Relaxed structures from a DFT study of CF2 adsorbed on Ir(111)

They can include metastable forms and reference structures, such as a clean host or a free molecule. Learned potentials proposed many of the starting structures, and made any amorphous part.

A slab (CF2Ir96), relaxed in rev-vdW-DF2 with the first 64 atoms held:
99
Lattice="10.9144 0 0 -5.4572 9.4522 0 0 0 27.5" pbc="T T F"
Ir 1.364 0.788 6
Ir 4.093 0.788 6
Ir 6.822 0.788 6
Ir 9.55 0.788 6
Ir 0 3.151 6
Ir 2.729 3.151 6
Ir 5.457 3.151 6
Ir 8.186 3.151 6
Ir -1.364 5.514 6
Ir 1.364 5.514 6
Ir 4.093 5.514 6
Ir 6.822 5.514 6
Ir -2.729 7.877 6
Ir 0 7.877 6
Ir 2.729 7.877 6
Ir 5.457 7.877 6
Ir 0 0 8.228
Ir 2.729 0 8.228
Ir 5.457 0 8.228
Ir 8.186 0 8.228
Ir -1.364 2.363 8.228
Ir 1.364 2.363 8.228
Ir 4.093 2.363 8.228
Ir 6.822 2.363 8.228
Ir -2.729 4.726 8.228
Ir 0 4.726 8.228
Ir 2.729 4.726 8.228
Ir 5.457 4.726 8.228
Ir -4.093 7.089 8.228
Ir -1.364 7.089 8.228
Ir 1.364 7.089 8.228
Ir 4.093 7.089 8.228
Ir 0 1.575 10.456
Ir 2.729 1.575 10.456
Ir 5.457 1.575 10.456
Ir 8.186 1.575 10.456
Ir -1.364 3.938 10.456
Ir 1.364 3.938 10.456
Ir 4.093 3.938 10.456
Ir 6.822 3.938 10.456
Ir -2.729 6.301 10.456
Ir 0 6.301 10.456
Ir 2.729 6.301 10.456
Ir 5.457 6.301 10.456
Ir -4.093 8.665 10.456
Ir -1.364 8.665 10.456
Ir 1.364 8.665 10.456
Ir 4.093 8.665 10.456
Ir 1.364 0.788 12.684
Ir 4.093 0.788 12.684
Ir 6.822 0.788 12.684
Ir 9.55 0.788 12.684
Ir 0 3.151 12.684
Ir 2.729 3.151 12.684
Ir 5.457 3.151 12.684
Ir 8.186 3.151 12.684
Ir -1.364 5.514 12.684
Ir 1.364 5.514 12.684
Ir 4.093 5.514 12.684
Ir 6.822 5.514 12.684
Ir -2.729 7.877 12.684
Ir 0 7.877 12.684
Ir 2.729 7.877 12.684
Ir 5.457 7.877 12.684
Ir 5.47 0.001 14.897
Ir 8.192 0.014 14.917
Ir 10.911 0.002 14.897
Ir 9.536 2.348 14.921
Ir 1.36 2.359 14.903
Ir 4.103 2.36 14.904
Ir 6.84 2.353 14.916
Ir 0 4.716 14.9
Ir 2.732 4.723 14.897
Ir 5.463 4.719 14.902
Ir 8.191 4.714 14.898
Ir -4.089 7.087 14.898
Ir -1.36 7.087 14.897
Ir 1.372 7.092 14.9
Ir 4.095 7.092 14.902
Ir -2.725 9.45 14.898
Ir 0.036 1.564 17.08
Ir 2.742 1.566 17.081
Ir 5.449 1.565 17.079
Ir 1.38 3.932 17.08
Ir 4.099 3.934 17.082
Ir -1.349 3.953 17.075
Ir 6.825 3.954 17.076
Ir -2.715 6.298 17.079
Ir 0.013 6.294 17.084
Ir 2.741 6.292 17.08
Ir 5.471 6.294 17.081
Ir 1.362 8.643 17.074
Ir 4.12 8.637 17.076
Ir -4.08 8.657 17.083
Ir -1.355 8.655 17.079
Ir 8.2 1.572 17.349
C 8.209 1.566 19.222
F 8.434 0.528 20.011
F 7.997 2.599 20.021

A slab (CF2Ir96), relaxed in rev-vdW-DF2 with the first 64 atoms held:
99
Lattice="10.9144 0 0 -5.4572 9.4522 0 0 0 27.5" pbc="T T F"
Ir 1.364 0.788 6
Ir 4.093 0.788 6
Ir 6.822 0.788 6
Ir 9.55 0.788 6
Ir 0 3.151 6
Ir 2.729 3.151 6
Ir 5.457 3.151 6
Ir 8.186 3.151 6
Ir -1.364 5.514 6
Ir 1.364 5.514 6
Ir 4.093 5.514 6
Ir 6.822 5.514 6
Ir -2.729 7.877 6
Ir 0 7.877 6
Ir 2.729 7.877 6
Ir 5.457 7.877 6
Ir 0 0 8.228
Ir 2.729 0 8.228
Ir 5.457 0 8.228
Ir 8.186 0 8.228
Ir -1.364 2.363 8.228
Ir 1.364 2.363 8.228
Ir 4.093 2.363 8.228
Ir 6.822 2.363 8.228
Ir -2.729 4.726 8.228
Ir 0 4.726 8.228
Ir 2.729 4.726 8.228
Ir 5.457 4.726 8.228
Ir -4.093 7.089 8.228
Ir -1.364 7.089 8.228
Ir 1.364 7.089 8.228
Ir 4.093 7.089 8.228
Ir 0 1.575 10.456
Ir 2.729 1.575 10.456
Ir 5.457 1.575 10.456
Ir 8.186 1.575 10.456
Ir -1.364 3.938 10.456
Ir 1.364 3.938 10.456
Ir 4.093 3.938 10.456
Ir 6.822 3.938 10.456
Ir -2.729 6.301 10.456
Ir 0 6.301 10.456
Ir 2.729 6.301 10.456
Ir 5.457 6.301 10.456
Ir -4.093 8.665 10.456
Ir -1.364 8.665 10.456
Ir 1.364 8.665 10.456
Ir 4.093 8.665 10.456
Ir 1.364 0.788 12.684
Ir 4.093 0.788 12.684
Ir 6.822 0.788 12.684
Ir 9.55 0.788 12.684
Ir 0 3.151 12.684
Ir 2.729 3.151 12.684
Ir 5.457 3.151 12.684
Ir 8.186 3.151 12.684
Ir -1.364 5.514 12.684
Ir 1.364 5.514 12.684
Ir 4.093 5.514 12.684
Ir 6.822 5.514 12.684
Ir -2.729 7.877 12.684
Ir 0 7.877 12.684
Ir 2.729 7.877 12.684
Ir 5.457 7.877 12.684
Ir -1.358 2.351 14.899
Ir 1.366 2.354 14.9
Ir 4.097 2.361 14.897
Ir 6.829 2.355 14.903
Ir -2.725 4.723 14.898
Ir 0.005 4.723 14.898
Ir 2.737 4.729 14.9
Ir 5.459 4.731 14.903
Ir -1.36 7.087 14.898
Ir 1.378 7.09 14.899
Ir 4.099 7.105 14.918
Ir 6.819 7.09 14.896
Ir -2.731 9.448 14.903
Ir 0.011 9.45 14.903
Ir 2.749 9.441 14.917
Ir 5.447 9.439 14.917
Ir 0.018 1.588 17.074
Ir 2.744 1.569 17.081
Ir 5.465 1.571 17.082
Ir 8.192 1.589 17.079
Ir -1.351 3.935 17.08
Ir 1.379 3.93 17.085
Ir 4.107 3.928 17.08
Ir 6.837 3.93 17.081
Ir -2.715 6.294 17.083
Ir 0.01 6.291 17.08
Ir 2.726 6.279 17.074
Ir 5.484 6.275 17.079
Ir -4.056 8.655 17.078
Ir -1.35 8.655 17.081
Ir 1.354 8.652 17.079
Ir 4.103 8.658 17.348
C 4.115 8.65 19.22
F 10.159 0.078 20.015
F 3.541 7.761 20.014

A slab (CF2Ir96), relaxed in rev-vdW-DF2 with the first 64 atoms held:
99
Lattice="10.9144 0 0 -5.4572 9.4522 0 0 0 27.5" pbc="T T F"
Ir 1.364 0.788 6
Ir 4.093 0.788 6
Ir 6.822 0.788 6
Ir 9.55 0.788 6
Ir 0 3.151 6
Ir 2.729 3.151 6
Ir 5.457 3.151 6
Ir 8.186 3.151 6
Ir -1.364 5.514 6
Ir 1.364 5.514 6
Ir 4.093 5.514 6
Ir 6.822 5.514 6
Ir -2.729 7.877 6
Ir 0 7.877 6
Ir 2.729 7.877 6
Ir 5.457 7.877 6
Ir 0 0 8.228
Ir 2.729 0 8.228
Ir 5.457 0 8.228
Ir 8.186 0 8.228
Ir -1.364 2.363 8.228
Ir 1.364 2.363 8.228
Ir 4.093 2.363 8.228
Ir 6.822 2.363 8.228
Ir -2.729 4.726 8.228
Ir 0 4.726 8.228
Ir 2.729 4.726 8.228
Ir 5.457 4.726 8.228
Ir -4.093 7.089 8.228
Ir -1.364 7.089 8.228
Ir 1.364 7.089 8.228
Ir 4.093 7.089 8.228
Ir 0 1.575 10.456
Ir 2.729 1.575 10.456
Ir 5.457 1.575 10.456
Ir 8.186 1.575 10.456
Ir -1.364 3.938 10.456
Ir 1.364 3.938 10.456
Ir 4.093 3.938 10.456
Ir 6.822 3.938 10.456
Ir -2.729 6.301 10.456
Ir 0 6.301 10.456
Ir 2.729 6.301 10.456
Ir 5.457 6.301 10.456
Ir -4.093 8.665 10.456
Ir -1.364 8.665 10.456
Ir 1.364 8.665 10.456
Ir 4.093 8.665 10.456
Ir 1.364 0.788 12.684
Ir 4.093 0.788 12.684
Ir 6.822 0.788 12.684
Ir 9.55 0.788 12.684
Ir 0 3.151 12.684
Ir 2.729 3.151 12.684
Ir 5.457 3.151 12.684
Ir 8.186 3.151 12.684
Ir -1.364 5.514 12.684
Ir 1.364 5.514 12.684
Ir 4.093 5.514 12.684
Ir 6.822 5.514 12.684
Ir -2.729 7.877 12.684
Ir 0 7.877 12.684
Ir 2.729 7.877 12.684
Ir 5.457 7.877 12.684
Ir 0.001 0 14.899
Ir 2.739 0 14.901
Ir 5.468 0.011 14.907
Ir 8.188 0.013 14.904
Ir 1.367 2.354 14.912
Ir 4.101 2.36 14.9
Ir 6.824 2.353 14.912
Ir 9.546 2.354 14.899
Ir -2.724 4.716 14.901
Ir 0.002 4.712 14.897
Ir 2.731 4.714 14.899
Ir 5.461 4.719 14.9
Ir -4.088 7.089 14.895
Ir -1.358 7.09 14.901
Ir 1.368 7.092 14.899
Ir 4.094 7.09 14.903
Ir -0.005 1.563 17.084
Ir 2.759 1.559 17.084
Ir -1.352 3.928 17.077
Ir 1.374 3.925 17.082
Ir 4.102 3.93 17.079
Ir 6.828 3.993 17.064
Ir -2.708 6.303 17.082
Ir 0.01 6.277 17.081
Ir 2.744 6.277 17.079
Ir 5.466 6.305 17.078
Ir 1.379 8.592 17.058
Ir -4.081 8.661 17.08
Ir -1.36 8.651 17.083
Ir 4.112 8.65 17.087
Ir 5.478 1.565 17.22
Ir 8.192 1.564 17.218
C 6.837 1.551 18.784
F 6.839 0.468 19.621
F 6.834 2.621 19.634
